Relaxed structures from a DFT study of self-trapped holes (a peroxide at charge +2) in amorphous InGaZnO4

They can include metastable forms and reference structures, such as a clean host or a free molecule. Learned potentials proposed many of the starting structures, and made any amorphous part.

A periodic cell (24 Ga, 24 In, 96 O and 24 Zn atoms, charge +2), relaxed in r2SCAN:
168
Lattice="12.8387 0 0 0 12.8387 0 0 0 12.8387" pbc="T T T"
O 2.47 6.104 0.09
O 12.642 9.398 0.163
In 12.651 12.652 0.177
O 6.652 3.763 0.276
O 9.834 6.565 0.438
In 6.554 12.253 0.371
O 9.946 9.744 0.544
O 7.1 10.02 0.534
Zn 11.356 2.825 0.606
Zn 2.994 10.606 0.576
In 0.828 7.691 0.692
In 8.538 8.242 0.705
In 1.603 2.414 0.839
Ga 5.201 2.783 0.809
O 2.781 8.583 0.928
Zn 9.402 11.585 0.901
O 5.403 1.007 1.088
O 4.99 6.236 1.16
O 1.469 11.683 1.339
O 4.753 11.183 1.406
Zn 8.366 3.609 1.458
O 12.597 1.568 1.591
Ga 3.428 5.252 1.58
O 11.206 11.96 1.573
Zn 11.63 10.033 1.735
Zn 10.875 5.975 1.974
O 7.947 12.294 1.966
O 10.477 4.022 2.052
O 1.943 4.062 2.073
Zn 4.209 12.818 2.25
O 12.736 6.665 2.263
O 2.629 1.23 2.378
O 4.587 3.67 2.392
In 6.201 9.919 2.453
O 7.618 8.208 2.596
O 7.527 2.358 2.812
O 7.572 5.204 2.775
Zn 6.093 6.758 2.752
Ga 3.09 8.152 2.779
Zn 11.683 0.432 2.981
O 2.824 6.326 3.036
Ga 1.68 12.489 2.969
Ga 8.282 0.748 3.223
O 4.856 8.433 3.157
O 1.671 9.081 3.443
O 11.305 9.35 3.519
O 10.106 1.391 3.62
In 3.011 2.839 3.632
In 0.783 5.232 3.584
O 10.074 6.696 3.57
Ga 10.631 3.198 3.682
In 6.273 3.774 3.695
Zn 9.318 8.443 3.69
Zn 12.798 8.144 3.785
O 3.185 11.929 3.959
O 0.314 12.748 4.103
O 12.338 3.625 4.247
Ga 8.732 5.665 4.159
O 5.374 5.689 4.346
O 6.118 10.475 4.427
O 9.328 3.988 4.76
O 2.318 4.367 4.821
O 8.204 12.659 4.796
O 4.383 1.959 4.911
Ga 3.569 5.762 4.932
Zn 2.22 10.254 4.857
O 0.1 6.686 5.01
Zn 4.965 8.993 5.102
O 9.002 9.463 5.232
Zn 4.161 0.025 5.391
O 3.408 7.492 5.45
In 10.972 10.031 5.542
Ga 7.111 11.421 5.618
Zn 9.785 0.629 5.695
O 6.697 3.711 5.771
O 8.134 6.394 5.766
O 10.968 12.036 5.872
O 0.638 10.335 6.024
Ga 8.472 3.26 6.231
O 3.66 10.013 6.182
In 0.119 12.376 6.219
In 12.548 3.182 6.272
In 6.18 5.872 6.397
O 5.839 12.668 6.39
O 10.69 2.344 6.461
O 6.018 8.052 6.6
O 0.69 1.454 6.719
In 4.758 2.981 6.683
O 4.197 5.006 6.691
Zn 8.089 8.713 6.73
Ga 12.705 6.553 6.778
O 8.427 1.518 6.977
O 2.843 12.667 6.997
O 0.631 4.807 7.106
O 11.485 8.898 7.219
O 7.464 10.537 7.216
Zn 9.299 6.041 7.349
In 3.112 8.061 7.368
Ga 6.847 0.784 7.607
Ga 3.351 11.059 7.649
O 11.202 5.996 7.733
O 1.013 7.684 7.738
O 8.773 4.183 7.815
Ga 2.05 1.221 7.917
O 3.049 2.724 7.873
O 5.27 8.332 7.858
Ga 0.285 9.701 7.867
O 6.025 2.333 8.174
In 2.29 4.617 8.288
O 8.829 7.718 8.265
O 12.623 11.503 8.262
In 10.02 2.233 8.45
O 6.353 5.785 8.521
O 2.27 9.787 8.515
Zn 6.118 10.05 8.46
O 3.183 6.424 8.838
Zn 10.502 8.727 8.898
O 11.912 3.148 9.081
O 4.546 11.067 9.056
Ga 11.749 4.99 9.179
O 7.081 12.785 9.203
In 7.069 3.854 9.255
O 10.264 0.426 9.494
O 1.333 0.754 9.536
Ga 4.794 5.849 9.515
Ga 11.421 11.833 9.582
O 0.573 5.739 9.675
Ga 0.961 7.561 9.68
O 12.633 9.005 9.732
O 10.066 10.511 9.801
Zn 5.338 12.649 10.038
O 8.684 2.677 10.072
O 5.011 4.038 10.108
O 7.168 9.427 10.091
In 8.015 7.388 10.152
In 8.2 11.364 10.171
O 2.089 3.623 10.303
Zn 3.369 9.878 10.281
O 3.971 1.04 10.586
O 10.644 5.205 10.632
In 0.185 2.205 10.66
Ga 3.755 2.902 10.818
O 7.703 5.338 10.81
O 10.037 8.033 10.827
Ga 2.41 0.084 10.918
O 2.093 8.205 11.005
O 4.748 6.542 11.194
Zn 0.703 10.005 11.293
O 12.123 11.435 11.297
In 9.523 1.255 11.409
Zn 9.173 4.186 11.372
O 2.386 11.163 11.438
O 6.119 11.47 11.371
In 1.191 5.109 11.631
Zn 10.865 9.759 11.641
Ga 10.855 6.659 11.748
O 4.45 9.201 11.761
Ga 6.233 9.526 11.77
O 11.534 1.323 11.867
O 8.611 12.37 12.05
O 1.426 1.003 12.146
O 12.642 6.648 12.07
O 7.122 7.667 12.112
Ga 3.541 7.598 12.172
O 0.179 3.522 12.413
In 6.238 5.672 12.384
O 3.624 3.131 12.682
O 9.437 2.898 12.779

A periodic cell (24 Ga, 24 In, 96 O and 24 Zn atoms, charge +2), relaxed in HSE06:
168
Lattice="12.8387 0 0 0 12.8387 0 0 0 12.8387" pbc="T T T"
O 2.477 6.099 0.073
O 12.638 9.384 0.172
In 12.649 12.662 0.181
O 6.647 3.779 0.273
O 9.851 6.609 0.447
In 6.548 12.255 0.386
O 7.082 10.025 0.544
Zn 11.361 2.834 0.604
O 9.928 9.761 0.552
Zn 2.976 10.606 0.589
In 0.823 7.685 0.697
In 8.534 8.258 0.708
In 1.603 2.414 0.839
Ga 5.208 2.784 0.805
O 2.764 8.571 0.924
Zn 9.404 11.612 0.892
O 5.41 1.01 1.087
O 4.998 6.216 1.148
O 1.466 11.702 1.347
Zn 8.365 3.597 1.448
O 4.746 11.188 1.411
O 12.603 1.573 1.585
Ga 3.428 5.256 1.568
O 11.212 11.964 1.564
Zn 11.617 10.038 1.743
O 7.953 12.325 1.95
Zn 10.866 5.976 1.984
O 10.479 4.017 2.059
O 1.958 4.06 2.059
Zn 4.204 12.827 2.247
O 12.747 6.655 2.264
O 2.625 1.244 2.382
O 4.602 3.661 2.394
In 6.179 9.907 2.446
O 7.616 8.212 2.582
Zn 6.094 6.753 2.742
O 7.53 2.362 2.817
O 7.585 5.202 2.793
Ga 3.085 8.144 2.775
Zn 11.684 0.435 2.974
O 2.829 6.322 3.022
Ga 1.676 12.51 2.975
O 4.848 8.432 3.149
Ga 8.284 0.754 3.226
O 1.68 9.071 3.456
O 11.318 9.34 3.535
O 10.107 1.393 3.619
In 3.03 2.846 3.621
In 0.789 5.221 3.572
O 10.069 6.679 3.586
Ga 10.63 3.196 3.687
In 6.283 3.786 3.68
Zn 9.308 8.421 3.693
Zn 12.809 8.128 3.8
O 3.175 11.948 3.962
O 0.308 12.754 4.105
O 12.338 3.624 4.244
Ga 8.741 5.643 4.181
O 5.375 5.691 4.334
O 6.128 10.463 4.409
O 9.337 3.969 4.783
O 2.32 4.368 4.79
O 8.204 12.653 4.788
O 4.348 1.963 4.932
Ga 3.573 5.756 4.922
Zn 2.222 10.265 4.859
O 0.108 6.652 5.01
Zn 4.969 8.989 5.101
O 9.011 9.422 5.242
Zn 4.143 0.038 5.413
O 3.406 7.479 5.449
In 10.948 10.029 5.539
Ga 7.094 11.426 5.605
Zn 9.786 0.627 5.693
O 6.683 3.705 5.745
O 8.129 6.364 5.78
O 10.963 12.022 5.856
O 0.666 10.372 6.049
In 12.577 3.144 6.243
Ga 8.435 3.264 6.235
O 3.665 10.003 6.182
In 0.092 12.381 6.219
In 6.17 5.861 6.382
O 5.856 12.686 6.372
O 10.743 2.301 6.485
O 5.999 8.031 6.609
O 0.73 1.432 6.701
In 4.749 2.984 6.683
O 4.2 4.993 6.656
Zn 8.075 8.702 6.737
Ga 12.737 6.495 6.775
O 8.436 1.527 6.968
O 2.893 12.666 7.048
O 0.634 4.755 7.119
O 11.481 8.96 7.231
O 7.433 10.519 7.188
Zn 9.305 6.039 7.364
In 3.107 8.04 7.357
Ga 6.856 0.787 7.6
O 11.219 5.989 7.728
O 1.013 7.659 7.724
Ga 3.351 11.032 7.653
O 8.777 4.172 7.811
O 5.265 8.314 7.835
Ga 2.064 1.215 7.927
O 3.053 2.725 7.883
Ga 0.28 9.731 7.869
O 6.042 2.345 8.145
In 2.28 4.596 8.311
O 8.827 7.716 8.287
O 12.613 11.529 8.275
In 10.028 2.248 8.443
O 6.328 5.735 8.488
O 2.267 9.759 8.502
Zn 6.119 10.032 8.464
O 3.192 6.39 8.813
Zn 10.494 8.764 8.897
O 11.892 3.162 9.133
O 4.539 11.035 9.064
In 7.068 3.853 9.246
Ga 11.747 5.001 9.191
O 7.065 12.762 9.183
O 10.279 0.46 9.501
O 1.331 0.781 9.546
Ga 4.797 5.827 9.508
Ga 11.408 11.849 9.592
O 0.569 5.751 9.686
Ga 0.967 7.569 9.655
O 12.648 9.014 9.723
O 10.043 10.544 9.812
Zn 5.325 12.627 10.035
O 8.681 2.686 10.06
O 5.019 4.023 10.12
O 7.173 9.44 10.109
In 8.047 7.416 10.184
In 8.182 11.384 10.198
O 2.097 3.634 10.313
Zn 3.357 9.872 10.29
O 3.961 1.032 10.585
O 10.632 5.25 10.628
In 0.176 2.205 10.672
Ga 3.756 2.895 10.824
O 7.692 5.365 10.791
O 10.051 8.058 10.839
Ga 2.398 0.09 10.922
O 2.103 8.194 10.981
O 4.754 6.542 11.178
Zn 9.169 4.204 11.342
Zn 0.687 10.007 11.296
O 12.11 11.442 11.307
In 9.531 1.28 11.401
O 2.372 11.167 11.432
O 6.129 11.482 11.387
In 1.19 5.111 11.629
Zn 10.852 9.784 11.655
Ga 10.866 6.683 11.759
O 4.452 9.191 11.767
Ga 6.227 9.535 11.777
O 11.533 1.326 11.874
O 8.611 12.407 12.041
O 12.646 6.635 12.09
O 7.133 7.673 12.12
O 1.42 1.005 12.152
Ga 3.534 7.591 12.154
O 0.194 3.523 12.408
In 6.234 5.676 12.366
O 3.631 3.114 12.682
O 9.446 2.923 12.757

A periodic cell (24 Ga, 24 In, 96 O and 24 Zn atoms, charge +1, net moment 1 μB), relaxed in r2SCAN:
168
Lattice="12.8387 0 0 0 12.8387 0 0 0 12.8387" pbc="T T T"
O 2.436 6.093 0.147
O 12.628 9.382 0.148
In 12.677 12.618 0.174
O 6.695 3.771 0.433
O 9.815 6.553 0.445
In 6.569 12.24 0.363
O 7.109 10.012 0.52
Zn 3.074 10.57 0.478
Zn 11.384 2.807 0.603
O 9.933 9.716 0.56
In 0.807 7.672 0.692
In 8.495 8.208 0.664
In 1.638 2.382 0.84
Ga 5.239 2.766 0.888
Zn 9.412 11.569 0.894
O 2.743 8.571 0.982
O 4.979 6.18 1.096
O 5.455 0.99 1.151
O 1.518 11.653 1.309
O 4.777 11.185 1.397
Zn 8.411 3.631 1.483
O 12.617 1.555 1.586
Ga 3.423 5.23 1.601
O 11.221 11.947 1.578
Zn 11.622 10.013 1.723
Zn 10.874 5.991 1.977
O 7.977 12.314 1.963
O 1.937 4.038 2.102
O 10.479 4.033 2.071
O 12.731 6.678 2.299
Zn 4.231 12.796 2.271
O 2.65 1.206 2.394
In 6.195 9.906 2.438
O 4.597 3.664 2.458
O 7.648 8.243 2.602
Zn 6.074 6.739 2.697
O 7.589 5.277 2.831
Ga 3.078 8.151 2.818
O 7.573 2.398 2.877
Ga 1.702 12.449 2.946
Zn 11.695 0.438 2.986
O 2.83 6.317 3.063
Ga 8.3 0.763 3.227
O 4.862 8.419 3.151
O 1.663 9.064 3.511
O 11.291 9.362 3.534
O 10.124 1.412 3.638
In 0.79 5.217 3.588
O 10.095 6.745 3.579
Zn 9.361 8.509 3.636
In 3.011 2.819 3.655
Ga 10.621 3.226 3.714
In 6.303 3.834 3.711
Zn 12.783 8.132 3.814
O 3.196 11.902 3.966
O 0.344 12.747 4.083
Ga 8.753 5.734 4.199
O 12.33 3.634 4.282
O 5.365 5.722 4.355
O 6.072 10.536 4.39
O 9.339 4.052 4.803
O 2.328 4.358 4.838
O 8.219 12.665 4.801
O 4.389 1.943 4.931
Ga 3.566 5.768 4.949
Zn 2.22 10.268 4.895
O 0.109 6.658 5.021
Zn 5.031 8.963 5.131
O 9.009 9.497 5.227
Zn 4.164 0.021 5.396
O 3.432 7.505 5.484
In 10.995 10.082 5.563
Ga 7.08 11.455 5.579
Zn 9.778 0.686 5.715
O 6.697 3.803 5.791
O 8.18 6.467 5.82
O 10.976 12.1 5.794
O 0.581 10.354 5.997
O 3.676 10.023 6.222
In 0.126 12.408 6.208
In 12.54 3.22 6.317
Ga 8.453 3.334 6.269
In 6.141 6.029 6.423
O 5.865 12.693 6.399
O 10.673 2.403 6.502
O 6.099 8.141 6.536
Zn 7.991 8.579 6.541
O 0.678 1.485 6.729
In 4.787 3.032 6.653
O 4.193 5.04 6.711
Ga 12.762 6.493 6.791
O 2.794 12.682 6.935
O 8.408 1.573 6.965
O 0.707 4.788 7.152
O 11.428 8.973 7.25
O 7.389 10.436 7.151
Zn 9.327 6.063 7.421
In 3.051 8.175 7.364
Ga 6.839 0.845 7.627
O 11.236 5.928 7.708
O 0.961 7.738 7.697
Ga 3.31 11.111 7.672
Ga 2.061 1.241 7.9
O 3.104 2.707 7.863
O 8.708 4.24 7.868
Ga 0.242 9.738 7.891
O 6.005 2.392 8.188
O 12.547 11.543 8.237
In 2.397 4.592 8.326
O 8.821 7.753 8.257
Zn 5.996 9.725 8.333
In 9.998 2.272 8.483
O 2.136 9.912 8.487
O 6.222 5.91 8.594
O 2.99 6.476 8.814
O 4.583 8.491 8.886
Zn 10.465 8.764 8.913
O 4.586 11.142 8.972
O 11.931 3.139 9.107
Ga 11.771 4.983 9.206
O 7.121 12.784 9.174
In 6.986 3.929 9.322
Ga 4.745 6.698 9.381
O 10.272 0.456 9.496
O 1.375 0.754 9.525
Ga 1.039 7.544 9.635
Ga 11.397 11.845 9.604
O 0.559 5.742 9.719
O 12.641 8.965 9.741
O 10.04 10.529 9.84
Zn 5.356 12.629 9.998
O 8.669 2.684 10.088
O 7.137 9.4 10.055
In 8.033 7.392 10.163
Zn 3.52 9.77 10.193
In 8.14 11.322 10.193
O 2.233 3.638 10.341
O 4.011 1.011 10.639
O 10.621 5.213 10.613
In 0.207 2.163 10.667
O 5.355 3.87 10.662
O 7.754 5.364 10.813
Ga 2.449 0.046 10.903
Ga 3.869 2.877 10.936
O 10.039 8.035 10.853
O 2.067 8.188 11.057
O 4.589 6.515 11.177
Zn 0.765 9.974 11.247
O 12.159 11.411 11.286
In 9.524 1.251 11.408
Zn 9.177 4.175 11.381
O 2.454 11.11 11.36
O 6.134 11.449 11.355
In 1.233 5.093 11.63
Zn 10.907 9.738 11.662
Ga 10.848 6.641 11.757
Ga 6.222 9.478 11.767
O 11.545 1.287 11.87
O 4.426 9.23 11.909
O 1.449 0.959 12.137
O 7.05 7.645 12.08
O 8.609 12.367 12.054
In 6.079 5.459 12.191
O 12.602 6.534 12.176
Ga 3.524 7.599 12.258
O 0.222 3.484 12.393
O 9.476 2.894 12.788
O 3.622 3.085 12.803

A periodic cell (24 Ga, 24 In, 96 O and 24 Zn atoms, charge +1, net moment 1 μB), relaxed in HSE06:
168
Lattice="12.8387 0 0 0 12.8387 0 0 0 12.8387" pbc="T T T"
O 2.44 6.094 0.134
O 12.62 9.369 0.166
In 12.68 12.624 0.173
O 6.689 3.775 0.422
In 6.566 12.236 0.357
O 9.825 6.602 0.472
O 7.086 10.024 0.523
Zn 3.05 10.575 0.477
Zn 11.391 2.821 0.6
O 9.915 9.738 0.575
In 0.798 7.667 0.704
In 8.491 8.234 0.677
In 1.643 2.384 0.835
Ga 5.247 2.761 0.889
Zn 9.42 11.603 0.869
O 2.73 8.563 0.975
O 5.462 0.985 1.139
O 4.992 6.154 1.097
O 1.512 11.675 1.316
O 4.762 11.188 1.386
Zn 8.415 3.64 1.467
O 12.628 1.567 1.573
Ga 3.423 5.243 1.594
O 11.231 11.954 1.564
Zn 11.601 10.019 1.746
O 7.993 12.368 1.918
Zn 10.849 6.023 2.022
O 1.952 4.043 2.088
O 10.479 4.054 2.08
O 12.732 6.681 2.313
Zn 4.223 12.804 2.257
O 2.646 1.222 2.395
In 6.151 9.892 2.415
O 4.612 3.655 2.462
O 7.622 8.254 2.586
Zn 6.077 6.742 2.693
O 7.601 5.28 2.847
Ga 3.071 8.152 2.816
O 7.575 2.424 2.856
Zn 11.707 0.448 2.967
Ga 1.698 12.472 2.952
O 2.835 6.322 3.056
Ga 8.321 0.803 3.181
O 4.847 8.426 3.159
O 1.666 9.054 3.524
O 10.139 1.432 3.612
In 3.023 2.832 3.641
In 0.798 5.22 3.58
O 10.062 6.761 3.632
O 11.276 9.362 3.565
Ga 10.627 3.239 3.712
In 6.309 3.854 3.697
Zn 9.298 8.524 3.677
Zn 12.778 8.131 3.843
O 3.189 11.921 3.963
O 0.338 12.758 4.085
Ga 8.754 5.701 4.228
O 12.337 3.641 4.276
O 5.377 5.74 4.36
O 6.093 10.534 4.36
O 8.242 12.703 4.745
O 9.348 4.021 4.827
O 2.33 4.367 4.81
Ga 3.57 5.768 4.941
Zn 2.222 10.277 4.893
O 4.339 1.956 4.953
O 0.113 6.631 5.027
Zn 5.056 8.973 5.156
O 8.948 9.526 5.288
Zn 4.136 0.045 5.413
O 3.474 7.488 5.511
Ga 7.084 11.519 5.484
In 10.938 10.089 5.566
Zn 9.796 0.706 5.689
O 6.669 3.772 5.757
O 10.964 12.091 5.788
O 8.16 6.378 5.857
O 0.603 10.385 6.014
O 3.676 10.005 6.219
In 0.096 12.406 6.207
In 12.575 3.176 6.283
Ga 8.396 3.329 6.266
O 5.892 12.73 6.347
In 6.098 6.081 6.428
O 10.737 2.351 6.527
O 6.171 8.215 6.594
Zn 8.111 8.405 6.561
O 0.724 1.456 6.707
In 4.781 3.042 6.65
O 4.196 5.036 6.685
Ga 12.778 6.44 6.792
O 8.423 1.574 6.949
O 2.858 12.678 6.99
O 0.703 4.736 7.162
O 11.419 9.015 7.244
O 7.401 10.664 7.183
In 3.026 8.15 7.361
Zn 9.339 5.999 7.458
Ga 6.851 0.851 7.607
O 11.252 5.908 7.719
O 0.949 7.713 7.688
Ga 3.319 11.075 7.674
Ga 2.079 1.229 7.909
O 3.111 2.704 7.872
O 8.702 4.195 7.871
Ga 0.237 9.758 7.877
O 6.022 2.4 8.159
O 12.536 11.555 8.246
In 2.378 4.559 8.346
O 8.864 7.706 8.303
Zn 6.004 9.595 8.293
In 10 2.27 8.473
O 2.126 9.89 8.473
O 6.176 5.864 8.566
O 2.967 6.431 8.811
O 4.54 8.432 8.878
Zn 10.505 8.772 8.938
O 4.607 11.077 8.956
O 7.102 12.752 9.133
O 11.902 3.142 9.167
Ga 11.765 4.981 9.232
In 6.971 3.922 9.319
Ga 4.717 6.653 9.378
O 10.28 0.472 9.503
O 1.371 0.774 9.532
Ga 1.03 7.539 9.618
Ga 11.383 11.848 9.61
O 0.544 5.743 9.738
O 12.635 8.96 9.723
O 10.021 10.543 9.847
O 7.14 9.391 10.034
Zn 5.34 12.581 9.975
O 8.665 2.681 10.08
In 8.073 7.41 10.21
Zn 3.52 9.751 10.182
In 8.126 11.329 10.188
O 2.241 3.641 10.354
O 4.005 0.991 10.622
O 10.601 5.256 10.618
In 0.196 2.155 10.679
O 5.352 3.852 10.66
O 7.729 5.38 10.799
Ga 2.437 0.045 10.903
Ga 3.87 2.856 10.938
O 10.057 8.052 10.885
O 2.059 8.184 11.037
O 4.593 6.512 11.179
Zn 0.751 9.963 11.243
Zn 9.168 4.181 11.347
O 12.151 11.408 11.291
In 9.533 1.267 11.401
O 2.444 11.109 11.351
O 6.152 11.445 11.352
In 1.235 5.092 11.633
Zn 10.9 9.758 11.688
Ga 10.858 6.654 11.789
Ga 6.222 9.478 11.756
O 11.545 1.28 11.876
O 4.43 9.216 11.896
O 8.608 12.39 12.024
O 1.446 0.958 12.139
O 7.07 7.669 12.086
In 6.064 5.444 12.179
O 12.608 6.52 12.2
Ga 3.505 7.603 12.234
O 0.237 3.481 12.385
O 9.491 2.914 12.77
O 3.631 3.056 12.802
